Relaxed point defects in GaNaMg2Te4 (I-42m)

Each is one defect in a periodic cell, named by the atoms that it adds and removes. Nearby atoms may have rearranged, and its site needn't be the most stable one. Unless it was free, the lattice is the bulk crystal's, which may come from another functional.

Mg in place of one Ga atom (Ga15Mg33Na16Te64, charge -1), relaxed in r2SCAN+rVV10:
128
Lattice="0 -13.5199 -11.7108 -13.5199 0 -11.7108 13.5199 0 -11.7108" pbc="T T T"
Te -1.869 -11.663 -30.78
Ga -3.37 -10.158 -29.283
Te -4.899 -11.665 -27.782
Te 1.86 -11.663 -27.793
Te -1.865 -8.63 -27.779
Mg 3.38 -13.515 -26.346
Mg 0.006 -10.141 -26.348
Mg 6.768 -10.138 -26.331
Mg 3.38 -6.75 -26.335
Te -8.29 -12.037 -24.95
Te -1.523 -12.007 -24.915
Te 5.236 -11.997 -24.899
Te -5.242 -8.286 -24.93
Te 1.524 -8.285 -24.902
Te -1.494 -5.242 -24.945
Na -10.148 -10.186 -23.432
Na -3.396 -10.15 -23.423
Na 10.163 -10.195 -23.386
Na 3.376 -10.144 -23.404
Ga -0.004 -6.756 -23.421
Ga 6.757 -6.767 -23.404
Na 3.329 -3.361 -23.402
Te -8.288 -8.292 -21.97
Te -5.221 -5.219 -21.985
Te -5.254 -12.005 -21.942
Te 1.511 -12.008 -21.925
Te 8.277 -12.038 -21.893
Te -11.938 -11.94 -21.853
Te -1.535 -8.286 -21.945
Te 5.234 -8.286 -21.912
Te 1.485 -5.239 -21.9
Te -1.592 -1.59 -21.852
Mg -10.144 -13.456 -20.461
Mg -3.392 -13.518 -20.497
Mg 6.763 -10.155 -20.489
Mg -13.452 -10.147 -20.458
Mg -6.773 -10.141 -20.507
Mg -0.018 -10.141 -20.494
Mg -10.138 -6.78 -20.507
Mg 3.365 -6.753 -20.494
Mg 10.15 -6.776 -20.494
Mg -3.385 -6.742 -20.514
Mg -6.745 -3.389 -20.509
Mg -0.078 -3.383 -20.46
Mg 6.742 -3.373 -20.497
Mg -3.385 -0.079 -20.453
Te -1.872 -11.663 -19.053
Te 4.885 -11.661 -19.064
Te -4.918 -8.602 -19.101
Te 1.858 -8.632 -19.069
Te -8.601 -4.925 -19.096
Te 1.865 -1.877 -19.073
Te -8.575 -11.646 -19
Te -11.642 -8.58 -18.995
Te 8.619 -8.626 -19.049
Te -1.881 -4.951 -18.992
Te 4.897 -4.907 -19.048
Te -4.95 -1.887 -18.988
Na 6.751 -13.492 -17.571
Ga 3.359 -10.157 -17.561
Ga -3.408 -10.118 -17.592
Na -6.765 -6.773 -17.567
Na 0.029 -6.771 -17.573
Na 6.75 -6.775 -17.564
Na 13.486 -6.769 -17.564
Ga -10.119 -3.412 -17.592
Ga 3.364 -3.379 -17.572
Ga 10.143 -3.377 -17.558
Na -0.001 -0.013 -17.598
Na 6.753 -0.041 -17.567
Ga -10.119 -10.126 -17.545
Ga -3.408 -3.415 -17.537
Te 1.853 -11.662 -16.072
Te -4.96 -11.64 -16.145
Te -1.883 -8.577 -16.14
Te 4.891 -8.629 -16.083
Te -11.645 -4.953 -16.14
Te 1.858 -4.906 -16.069
Te 8.61 -4.91 -16.085
Te -8.578 -1.885 -16.142
Te -1.867 -1.874 -16.076
Te 4.887 -1.868 -16.068
Te -8.608 -8.608 -16.038
Te -4.924 -4.932 -16.035
Mg -3.399 -13.449 -14.679
Mg -0.076 -10.144 -14.674
Mg -13.454 -3.386 -14.677
Mg -10.148 -0.074 -14.684
Mg 6.747 -10.155 -14.641
Mg -3.388 -6.786 -14.618
Mg 3.362 -6.781 -14.634
Mg 10.146 -6.755 -14.64
Mg -6.78 -3.391 -14.626
Mg -0.01 -3.395 -14.634
Mg 6.761 -3.376 -14.639
Mg -3.389 -0.015 -14.637
Te -1.594 -11.942 -13.293
Te -11.942 -1.587 -13.291
Te 1.5 -8.309 -13.22
Te -1.523 -5.258 -13.19
Te -8.297 -5.233 -13.157
Te 5.236 -5.25 -13.22
Te -5.246 -1.536 -13.193
Te 1.518 -1.527 -13.202
Te 8.274 -1.496 -13.232
Te -5.226 -8.306 -13.148
Na 10.172 -3.347 -11.761
Ga 0.001 -6.793 -11.709
Ga 6.763 -6.76 -11.727
Na -3.391 -3.4 -11.705
Na 3.381 -3.4 -11.716
Ga -6.783 -0.013 -11.716
Ga -0.005 -0.008 -11.711
Ga 6.763 -0.007 -11.706
Mg 13.512 -0.003 -11.716
Te -1.501 -8.302 -10.193
Te 1.521 -5.253 -10.229
Te -5.246 -5.247 -10.198
Te -8.302 -1.505 -10.2
Te -1.526 -1.528 -10.22
Te 5.233 -1.535 -10.228
Mg 0.004 -3.393 -8.785
Mg 3.377 -0.016 -8.781
Te -1.866 -4.901 -7.351
Te -4.9 -1.87 -7.355
Te 1.858 -1.872 -7.339
Na -0.018 -0.018 -5.823
Te -1.882 -1.874 -4.343

Na in place of one Mg atom (Ga16Mg31Na17Te64, charge -1), relaxed in r2SCAN+rVV10:
128
Lattice="0 -13.5199 -11.7108 -13.5199 0 -11.7108 13.5199 0 -11.7108" pbc="T T T"
Na -0.016 -10.159 -32.186
Te -1.971 -11.784 -30.688
Na 0.024 -13.494 -29.277
Ga -3.428 -10.223 -29.269
Na -0.013 -6.81 -29.277
Te 1.888 -11.619 -27.809
Te -1.897 -8.663 -27.795
Te -4.972 -11.661 -27.718
Mg 3.37 -13.498 -26.38
Mg -0.003 -10.145 -26.376
Mg -3.379 -6.783 -26.365
Mg 6.789 -10.147 -26.326
Te -8.302 -12.005 -24.874
Te -1.519 -12.004 -24.917
Te 5.24 -12.009 -24.928
Te -5.245 -8.276 -24.912
Te 1.515 -8.284 -24.923
Te -1.533 -5.253 -24.918
Na -3.385 -10.146 -23.437
Na 3.386 -10.147 -23.445
Ga 0 -6.764 -23.428
Ga 6.759 -6.763 -23.422
Na -3.363 -3.365 -23.416
Na 3.383 -3.386 -23.419
Te -11.892 -12.102 -21.981
Te -5.236 -11.999 -21.932
Te 1.523 -11.997 -21.935
Te 8.272 -12.005 -21.946
Te -8.279 -8.266 -21.938
Te -1.525 -8.285 -21.935
Te 5.233 -8.289 -21.938
Te -5.23 -5.233 -21.938
Te 1.515 -5.244 -21.927
Te -1.512 -1.529 -21.936
Mg -6.775 -10.142 -20.497
Mg -0.001 -10.141 -20.491
Mg 6.767 -10.139 -20.491
Mg -3.382 -6.758 -20.49
Mg 3.382 -6.763 -20.493
Mg 10.115 -6.758 -20.499
Mg -0.004 -3.37 -20.488
Mg 6.767 -3.39 -20.475
Mg -3.405 -0.028 -20.486
Te 4.896 -11.659 -19.051
Te -4.9 -8.627 -19.057
Te -4.922 -1.886 -19.057
Te -8.61 -11.653 -19.047
Te -1.858 -11.664 -19.047
Te 1.856 -8.618 -19.047
Te 8.609 -8.637 -19.039
Te -11.56 -8.514 -19.011
Te -8.592 -4.867 -19.049
Te -1.856 -4.907 -19.049
Te 4.907 -4.916 -19.044
Te 1.874 -1.868 -19.049
Na -6.772 -13.506 -17.575
Ga -10.102 -10.062 -17.577
Ga -3.38 -10.141 -17.554
Na -6.755 -6.757 -17.563
Na 6.772 -6.781 -17.566
Ga -10.136 -3.375 -17.555
Ga -3.381 -3.38 -17.566
Ga 3.383 -3.387 -17.563
Ga 10.141 -3.387 -17.557
Na -6.759 -0.008 -17.566
Ga 3.375 -10.142 -17.55
Na -0.007 -6.765 -17.538
Te -4.888 -11.677 -16.067
Te 1.854 -11.656 -16.056
Te -1.864 -8.626 -16.057
Te 4.886 -8.607 -16.063
Te -11.659 -4.921 -16.097
Te -4.901 -4.902 -16.074
Te 1.864 -4.899 -16.072
Te 8.614 -4.906 -16.07
Te -8.619 -1.85 -16.064
Te 4.902 -1.859 -16.077
Te -1.858 -1.843 -16.098
Te -8.559 -8.622 -16.026
Mg -10.13 -6.768 -14.651
Mg 13.516 -3.415 -14.663
Mg 0.005 -3.35 -14.666
Mg -0.003 -10.138 -14.598
Mg 6.718 -10.135 -14.596
Mg 3.359 -6.76 -14.614
Mg -3.374 -6.747 -14.62
Mg -6.758 -3.379 -14.636
Mg 6.759 -3.379 -14.638
Mg -10.15 -0.006 -14.614
Mg -3.388 0.001 -14.65
Mg 10.162 0.001 -14.614
Te -1.478 -12.039 -13.186
Te -5.225 -8.28 -13.187
Te 1.481 -8.243 -13.186
Te -8.281 -5.239 -13.201
Te -1.517 -5.177 -13.248
Te 5.24 -5.236 -13.201
Te -12.003 -1.585 -13.249
Te -5.228 -1.531 -13.193
Te 1.531 -1.507 -13.212
Te 8.28 -1.522 -13.201
Na -3.351 -10.162 -11.724
Na 3.337 -10.119 -11.7
Ga 6.763 -6.758 -11.71
Ga -0.076 -6.724 -11.7
Na -3.383 -3.393 -11.684
Na 3.362 -3.389 -11.71
Ga -13.443 -0.041 -11.7
Ga -6.754 -0.01 -11.708
Ga -0.001 -0.003 -11.714
Ga 6.753 0 -11.717
Te -1.628 -8.196 -10.281
Te -5.266 -5.233 -10.211
Te 1.509 -5.228 -10.228
Te -8.247 -1.555 -10.218
Te -1.515 -1.522 -10.21
Te 5.228 -1.523 -10.231
Mg 3.404 -6.717 -8.766
Mg 0.002 -3.396 -8.769
Mg 6.761 -3.375 -8.797
Mg -10.1 -0.026 -8.799
Mg -3.383 -0.002 -8.779
Mg 3.378 -0.003 -8.777
Te -1.868 -4.906 -7.329
Te -4.9 -1.859 -7.332
Te 1.856 -1.854 -7.332
Na -0.006 -0.006 -5.825
Te -1.867 -1.869 -4.353

One Na vacancy (Ga16Mg32Na15Te64, charge -1), relaxed in r2SCAN+rVV10:
127
Lattice="0 -13.5199 -11.7108 -13.5199 0 -11.7108 13.5199 0 -11.7108" pbc="T T T"
Ga 0.006 -13.513 -35.114
Mg -3.31 -13.479 -32.134
Mg -0.033 -10.204 -32.131
Te -1.729 -11.787 -30.589
Ga -3.328 -10.191 -29.317
Na -0.002 -6.774 -29.282
Ga 3.322 -10.189 -29.246
Te 1.726 -11.789 -27.974
Te -4.886 -11.659 -27.79
Te -1.861 -8.629 -27.79
Mg 3.308 -13.487 -26.433
Mg 0.03 -10.205 -26.433
Mg -6.744 -10.145 -26.363
Mg -10.137 -13.518 -26.346
Mg 6.741 -10.142 -26.347
Mg 3.375 -6.773 -26.346
Te -8.275 -11.993 -24.915
Te -1.523 -11.989 -24.912
Te 5.223 -12.018 -24.936
Te -5.238 -8.277 -24.914
Te 1.501 -8.295 -24.936
Te -1.524 -5.235 -24.914
Na 3.377 -10.142 -23.452
Ga 0.002 -13.515 -23.444
Ga 6.762 -13.513 -23.428
Na -10.131 -10.132 -23.416
Na -3.372 -10.133 -23.424
Na 10.144 -10.134 -23.405
Ga 0.007 -6.756 -23.427
Na -3.363 -3.363 -23.405
Te -11.99 -11.985 -21.937
Te -5.239 -11.991 -21.933
Te 1.522 -11.996 -21.935
Te 8.297 -12.011 -21.921
Te -8.275 -8.271 -21.929
Te -1.519 -8.272 -21.93
Te 5.234 -8.284 -21.939
Te -5.233 -5.234 -21.933
Te 1.511 -5.219 -21.923
Te -1.515 -1.515 -21.928
Mg -3.382 -13.519 -20.499
Mg 3.382 -13.514 -20.499
Mg -6.771 -10.142 -20.483
Mg 0.002 -10.136 -20.499
Mg 6.772 -10.142 -20.506
Mg -10.146 -6.766 -20.484
Mg -3.366 -6.739 -20.48
Mg 3.378 -6.745 -20.506
Mg -6.74 -3.368 -20.482
Mg 0.041 -3.31 -20.422
Mg 3.311 -0.03 -20.423
Te -8.639 -11.651 -19.067
Te -1.861 -11.656 -19.056
Te 4.908 -11.66 -19.055
Te -11.66 -8.628 -19.063
Te -4.902 -8.609 -19.055
Te 1.863 -8.613 -19.058
Te 8.642 -8.643 -19.07
Te -8.61 -4.902 -19.055
Te -1.85 -4.882 -19.056
Te 4.876 -4.876 -19.066
Te -4.872 -1.861 -19.063
Te 1.731 -1.726 -18.878
Na -6.784 -13.505 -17.578
Na 0.005 -13.517 -17.571
Ga -3.383 -10.132 -17.564
Ga 3.388 -10.133 -17.57
Na 6.761 -6.76 -17.61
Na 0.014 -6.735 -17.56
Ga -10.133 -3.383 -17.564
Ga 3.33 -3.323 -17.605
Na -6.733 -0.011 -17.575
Na -6.757 -6.756 -17.523
Ga -3.315 -3.322 -17.528
Te -1.723 -1.723 -16.251
Te -4.905 -11.657 -16.078
Te 1.863 -11.655 -16.079
Te -8.646 -8.642 -16.074
Te -1.857 -8.61 -16.078
Te 4.908 -8.611 -16.079
Te -11.661 -4.903 -16.079
Te -4.871 -4.871 -16.071
Te 1.865 -4.878 -16.07
Te 8.614 -4.904 -16.083
Te -8.613 -1.858 -16.077
Te 4.89 -1.854 -16.08
Mg 10.149 -6.768 -14.651
Mg 6.749 -3.368 -14.653
Mg -0.032 -3.309 -14.708
Mg -3.309 -0.027 -14.713
Mg -3.38 -13.516 -14.637
Mg -0.001 -10.136 -14.635
Mg -3.377 -6.745 -14.632
Mg 3.373 -6.743 -14.649
Mg -6.743 -3.375 -14.633
Te -1.519 -11.997 -13.2
Te -5.24 -8.282 -13.206
Te 1.524 -8.276 -13.201
Te -8.281 -5.238 -13.207
Te -1.504 -5.223 -13.219
Te 5.244 -5.236 -13.203
Te -11.997 -1.516 -13.2
Te -5.223 -1.5 -13.222
Te 1.528 -1.521 -13.2
Te 8.283 -1.524 -13.202
Ga -6.761 -6.761 -11.715
Ga -0.004 -6.757 -11.711
Ga 6.766 -6.754 -11.712
Na -10.129 -3.371 -11.697
Na -3.382 -3.377 -11.734
Na 3.386 -3.37 -11.714
Ga -6.757 -0.002 -11.713
Te -1.503 -8.292 -10.205
Te -5.24 -5.237 -10.225
Te 1.525 -5.235 -10.223
Te -8.293 -1.499 -10.204
Te -1.52 -1.516 -10.227
Te 5.247 -1.518 -10.218
Mg -3.378 -6.771 -8.793
Mg -6.775 -3.376 -8.792
Mg -0.003 -3.377 -8.79
Te -1.862 -4.902 -7.35
Te -4.907 -1.856 -7.347
Te 1.864 -1.861 -7.347
Ga -3.385 -3.381 -5.861
Te -1.86 -1.858 -4.372
Mg 0.002 -3.376 -2.926
